Relaxed structures: C2/c Bi2Ti4O11(100) on P4/nmm CaHBr(001)

1 cell of Bi2Ti4O11(100) on 4 of CaHBr(001), with [010] along [100]; the film is strained by +2.8% and +1.0% in the plane and −1.0% along its normal. The learned potential PET-MAD placed the film on the substrate, for up to three pairs of terminations. DFT then relaxed up to 6 Å on each side of the interface, with the rest of the substrate held and the rest of the film rigid, and the same atoms of each slab alone.

The interface (12 Bi, 24 Br, 24 Ca, 24 H, 66 O and 24 Ti atoms), relaxed in r2SCAN+rVV10:
174
Lattice="3.8405 0 0 0 15.362 0 0 0 60.48" pbc="T T F"
Br 1.919 0.004 6.601
Br 1.919 3.845 6.601
Br 1.919 7.685 6.601
Br 1.919 11.526 6.601
Ca 3.839 1.923 7.957
Ca 3.839 5.763 7.957
Ca 3.839 9.604 7.957
Ca 3.839 13.444 7.957
H 3.84 0.002 9.245
H 1.914 1.922 9.244
H 3.84 3.843 9.245
H 1.914 5.762 9.244
H 3.84 7.683 9.245
H 1.914 9.603 9.244
H 3.84 11.524 9.245
H 1.914 13.443 9.244
Ca 1.914 0.002 10.538
Ca 1.914 3.843 10.538
Ca 1.914 7.683 10.538
Ca 1.914 11.524 10.538
Br 0 1.92 11.838
Br 0 5.761 11.838
Br 0 9.601 11.838
Br 0 13.442 11.838
Br 1.92 0 14.51
Br 1.92 3.841 14.51
Br 1.92 7.681 14.51
Br 1.92 11.521 14.51
Ca 0 1.92 15.821
Ca 0 5.761 15.821
Ca 0 9.601 15.821
Ca 0 13.442 15.821
H 0 0 17.114
H 1.92 1.92 17.114
H 0 3.841 17.114
H 1.92 5.761 17.114
H 0 7.681 17.114
H 1.92 9.601 17.114
H 0 11.521 17.114
H 1.92 13.442 17.114
Ca 1.92 0 18.407
Ca 1.92 3.841 18.407
Ca 1.92 7.681 18.407
Ca 1.92 11.521 18.407
Br 0 1.92 19.718
Br 0 5.761 19.718
Br 0 9.601 19.718
Br 0 13.442 19.718
Br 1.92 0 22.39
Br 1.92 3.841 22.39
Br 1.92 7.681 22.39
Br 1.92 11.521 22.39
Ca 0 1.914 23.71
Ca 0.001 5.745 23.688
Ca 0.001 9.613 23.672
Ca 0 13.449 23.708
H 0.003 7.691 24.947
H 1.92 1.913 24.997
H 0.001 3.829 24.994
H 1.923 5.747 24.966
H 1.921 9.616 24.972
H 0 11.521 24.992
H 1.92 13.444 24.997
H 0 15.359 25.004
Ca 1.924 7.684 26.191
Ca 1.92 0.002 26.3
Ca 1.922 3.821 26.288
Ca 1.92 11.526 26.276
Br 0.008 5.778 27.528
Br 0 1.921 27.643
Br 0.001 9.573 27.609
Br 3.84 13.427 27.635
O 1.98 5.881 30.449
Bi 0.347 7.319 30.571
O 1.892 8.775 31.203
O 3.729 3.28 31.6
Bi 2.241 4.801 32.236
O 0.036 6.3 32.418
O 1.892 1.444 32.796
Ti 0.007 1.947 32.864
Ti 1.928 9.27 32.953
O 3.833 9.019 33.075
O 3.817 0.034 33.673
O 1.911 7.635 33.946
O 1.901 10.888 33.892
Ti 1.893 15.242 34.163
O 3.822 3.054 34.254
Ti 0.009 7.418 34.254
O 1.929 13.52 34.845
O 3.709 5.709 34.987
Ti 1.896 11.751 35.463
O 1.906 0.804 35.672
Ti 3.827 4.088 35.789
O 3.82 8.343 35.796
O 3.822 11.479 35.916
O 1.896 3.85 36.089
O 1.903 10.084 36.809
Ti 1.857 2.127 37.017
O 3.814 2.388 36.956
Ti 0.038 9.808 37.017
Bi 2.275 6.771 37.495
Bi 3.473 14.453 37.494
O 0.04 5.264 37.564
O 1.867 12.945 37.564
O 1.975 0.542 38.261
O 3.77 8.226 38.259
O 1.848 3.014 38.808
O 0.056 10.697 38.807
O 1.961 5.977 39.493
O 3.786 13.66 39.493
Bi 0.355 4.477 39.568
Bi 1.552 12.159 39.569
Ti 1.953 1.434 40.052
Ti 3.781 9.117 40.052
O 0.007 1.131 40.16
O 1.9 8.813 40.159
O 3.823 7.378 41.021
O 1.922 15.058 41.023
O 1.909 2.775 41.361
Ti 1.913 7.138 41.362
O 0 10.454 41.361
Ti 3.832 14.819 41.364
O 1.807 5.412 42.13
O 0.097 13.093 42.131
O 3.838 0.371 42.926
Ti 1.909 3.704 42.919
O 1.906 8.054 42.923
Ti 3.829 11.385 42.92
O 3.823 3.451 43.257
O 1.923 11.134 43.257
O 1.898 2.018 44.125
O 0.005 9.7 44.125
Ti 3.777 1.722 44.233
Ti 1.959 9.403 44.233
Bi 0.355 6.366 44.711
Bi 1.553 14.049 44.709
O 1.96 4.859 44.78
O 3.788 12.541 44.78
O 0.055 0.137 45.476
O 1.85 7.821 45.474
O 3.768 2.609 46.024
O 1.976 10.293 46.023
O 0.041 5.572 46.708
O 1.865 13.255 46.708
Bi 2.275 4.073 46.784
Bi 3.472 11.755 46.784
Ti 0.033 1.029 47.268
Ti 1.86 8.712 47.268
O 1.927 0.727 47.376
O 3.82 8.409 47.375
O 3.84 14.652 48.196
O 1.909 7.064 48.384
O 1.912 10.159 48.5
Ti 1.901 14.419 48.506
O 3.826 2.353 48.606
Ti 3.836 6.774 48.818
O 2.019 12.79 49.301
O 3.796 5.007 49.427
O 1.911 0.086 50.041
Ti 1.89 11.085 50.037
Ti 3.839 3.286 50.111
O 3.824 10.876 50.345
O 3.834 7.633 50.387
O 1.913 3.139 50.606
O 1.906 9.472 51.2
Ti 3.811 9.241 51.338
Ti 1.881 1.206 51.413
O 3.835 1.703 51.472
O 1.844 12.202 51.902
Bi 3.475 13.726 52.078
O 1.98 15.254 52.69
O 0.019 9.751 53.085
Bi 1.503 11.23 53.76
O 3.731 12.653 53.877

The strained slab of C2/c Bi2Ti4O11(100) alone (12 Bi, 66 O and 24 Ti atoms), relaxed in r2SCAN+rVV10:
102
Lattice="3.8405 0 0 0 15.362 0 0 0 38.4" pbc="T T F"
O 2.014 5.844 7.487
Bi 0.406 7.263 7.566
O 1.872 8.736 8.253
O 3.753 3.291 8.683
Bi 2.276 4.8 9.302
O 0.053 6.326 9.433
O 1.906 1.441 9.862
Ti 0.021 1.941 9.934
Ti 1.924 9.261 10.001
O 3.827 9.034 10.145
O 3.829 0.028 10.736
O 1.898 10.882 10.941
O 1.912 7.634 10.998
Ti 1.905 15.238 11.223
O 3.83 3.033 11.33
Ti 0.008 7.426 11.306
O 1.937 13.513 11.899
O 3.715 5.698 12.01
Ti 1.898 11.744 12.51
O 1.916 0.8 12.733
Ti 3.831 4.093 12.849
O 3.823 8.328 12.856
O 3.824 11.471 12.968
O 1.901 3.856 13.149
O 1.905 10.077 13.862
O 3.819 2.39 14.016
Ti 1.86 2.128 14.074
Ti 0.041 9.809 14.074
O 0.043 5.265 14.621
Bi 2.278 6.772 14.552
O 1.87 12.947 14.621
Bi 3.476 14.455 14.551
O 1.978 0.543 15.318
O 3.773 8.227 15.315
O 1.851 3.015 15.865
O 0.059 10.699 15.864
O 1.964 5.978 16.55
O 3.788 13.661 16.55
Bi 0.357 4.479 16.625
Bi 1.555 12.161 16.626
Ti 1.956 1.435 17.109
Ti 3.784 9.118 17.109
O 0.01 1.133 17.217
O 1.903 8.814 17.216
O 3.826 7.379 18.078
O 1.925 15.06 18.08
O 1.911 2.776 18.418
Ti 1.916 7.139 18.419
O 0.003 10.456 18.418
Ti 3.835 14.82 18.42
O 1.81 5.413 19.187
O 0.1 13.094 19.188
O 0.001 0.372 19.983
Ti 1.912 3.705 19.976
O 1.909 8.056 19.98
Ti 3.832 11.386 19.977
O 3.826 3.453 20.314
O 1.926 11.135 20.314
O 1.901 2.019 21.182
O 0.008 9.701 21.181
Ti 3.78 1.723 21.289
Ti 1.962 9.405 21.29
O 1.963 4.86 21.836
Bi 0.358 6.367 21.767
O 3.79 12.542 21.836
Bi 1.556 14.05 21.766
O 0.058 0.138 22.533
O 1.853 7.822 22.531
O 3.771 2.611 23.081
O 1.979 10.294 23.08
Bi 2.278 4.074 23.84
O 0.044 5.573 23.765
Bi 3.475 11.756 23.841
O 1.868 13.257 23.765
Ti 0.036 1.03 24.324
Ti 1.863 8.714 24.324
O 1.93 0.728 24.432
O 3.823 8.41 24.431
O 0.003 14.653 25.253
O 1.912 7.065 25.441
O 1.915 10.16 25.557
Ti 1.904 14.42 25.563
O 3.829 2.354 25.662
Ti 3.839 6.776 25.874
O 2.022 12.791 26.358
O 3.799 5.008 26.484
O 1.913 0.087 27.098
Ti 1.893 11.086 27.094
Ti 0.001 3.287 27.168
O 3.837 7.635 27.444
O 3.826 10.877 27.402
O 1.916 3.14 27.662
O 1.909 9.473 28.257
Ti 3.814 9.242 28.395
Ti 1.884 1.207 28.469
O 3.838 1.704 28.528
O 1.847 12.203 28.958
Bi 3.478 13.727 29.135
O 1.983 15.255 29.746
O 0.022 9.753 30.142
Bi 1.506 11.231 30.817
O 3.734 12.654 30.934
